Relaxed surfaces of CsN6Zr2Sc2Lu (P-3m1)

Miller indices refer to the conventional cell with roughly a = 3.3 Å, c = 17.6 Å. A slab's termination, or an adsorbate's site, needn't be the most stable one. Unless it was free, the lattice is the bulk crystal's, which may come from another functional.

A (0001) slab (2 Cs, 2 Lu, 12 N, 4 Sc and 4 Zr atoms), relaxed in r2SCAN with the first 14 atoms held:
24
Lattice="3.295 0 0 0 5.707 0 0 0 33.9905" pbc="T T F"
N 0 0 13.072
N 1.647 2.854 13.072
Sc 0 1.902 14.335
Sc 1.647 4.756 14.335
N 1.647 0.951 15.624
N 0 3.805 15.624
Lu 0 0 16.995
Lu 1.647 2.854 16.995
N 0 1.902 18.366
N 1.647 4.756 18.366
Sc 1.647 0.951 19.655
Sc 0 3.805 19.655
N 0 0 20.918
N 1.647 2.854 20.918
Cs 0 0.122 8.468
N 1.647 4.784 10.648
N 0 1.877 10.7
Zr 0 3.791 11.58
Zr 1.647 0.966 11.672
Zr 0 1.888 22.318
Zr 1.647 4.77 22.411
N 1.647 0.977 23.29
N 0 3.777 23.342
Cs 1.647 2.732 25.523

A (01-13) slab (8 Cs, 8 Lu, 48 N, 16 Sc and 16 Zr atoms), relaxed in r2SCAN with the first 38 atoms held:
96
Lattice="6.5899 0 0 -1.6475 19.581 0 0 0 26.6455" pbc="T T F"
N 0 13.943 11.608
N 3.295 13.943 11.608
N 1.647 2.644 11.812
N 4.942 2.644 11.812
Zr 1.647 15.654 11.833
Zr 4.942 15.654 11.833
Cs 0 0 12.04
Cs 3.295 0 12.04
Zr 0 3.927 12.246
Zr 3.295 3.927 12.246
N 0 16.937 12.267
N 3.295 16.937 12.267
N 1.647 5.638 12.471
N 4.942 5.638 12.471
Sc 0 7.19 12.775
Sc 3.295 7.19 12.775
N 1.647 8.765 13.067
N 4.942 8.765 13.067
Lu 0 10.414 13.323
Lu 3.295 10.414 13.323
N 1.647 12.063 13.579
N 4.942 12.063 13.579
Sc 0 13.638 13.871
Sc 3.295 13.638 13.871
N 1.647 15.19 14.174
N 4.942 15.19 14.174
N 0 3.891 14.378
N 3.295 3.891 14.378
Zr 0 16.902 14.4
Zr 3.295 16.902 14.4
Cs 1.647 1.248 14.606
Cs 4.942 1.248 14.606
Zr 1.647 5.174 14.812
Zr 4.942 5.174 14.812
N 1.647 18.185 14.833
N 4.942 18.185 14.833
N 0 6.886 15.038
N 3.295 6.886 15.038
Cs 1.647 0.131 7.337
Lu 0 8.378 8.181
N 1.504 9.769 8.561
N 5.086 9.769 8.561
Sc 3.295 11.061 8.85
Sc 0 11.271 8.947
Cs 3.291 18.117 8.968
N 0.022 1.623 9.143
N 3.272 1.629 9.143
N 1.66 12.725 9.188
N 4.93 12.725 9.188
Zr 3.295 14.242 9.495
Zr 0 14.342 9.5
Zr 4.944 2.698 9.693
Zr 1.644 2.755 9.737
N 1.668 15.589 9.704
N 4.923 15.588 9.705
N 3.292 4.538 10.042
N 0.003 4.541 10.052
Sc 4.905 5.902 10.349
N 0.001 7.587 10.277
Sc 1.687 5.916 10.353
N 3.294 7.501 10.676
Lu 1.693 9.102 10.714
Lu 4.896 9.098 10.714
N 3.295 10.792 10.996
N 0 10.864 11.1
Sc 1.641 12.323 11.371
Sc 4.95 12.322 11.371
Sc 1.654 8.506 15.274
Sc 4.935 8.507 15.275
N 3.295 9.964 15.545
N 0 10.036 15.65
Lu 1.602 11.727 15.931
Lu 4.989 11.73 15.932
N 0.001 13.327 15.969
Sc 1.608 14.913 16.293
Sc 4.98 14.927 16.296
N 3.294 13.242 16.369
N 0.003 16.29 16.603
N 3.292 16.287 16.594
N 1.627 5.24 16.941
N 4.962 5.24 16.941
Zr 1.651 18.073 16.909
Zr 4.941 18.13 16.953
Zr 3.294 6.487 17.145
Zr 0 6.586 17.151
N 1.635 8.103 17.457
N 4.955 8.104 17.458
N 0.023 19.2 17.502
N 3.273 19.205 17.502
Cs 0.004 2.711 17.678
Sc 3.295 9.558 17.699
Sc 0 9.768 17.796
N 1.791 11.059 18.084
N 4.799 11.06 18.084
Lu 3.295 12.45 18.464
Cs 3.296 1.117 19.309
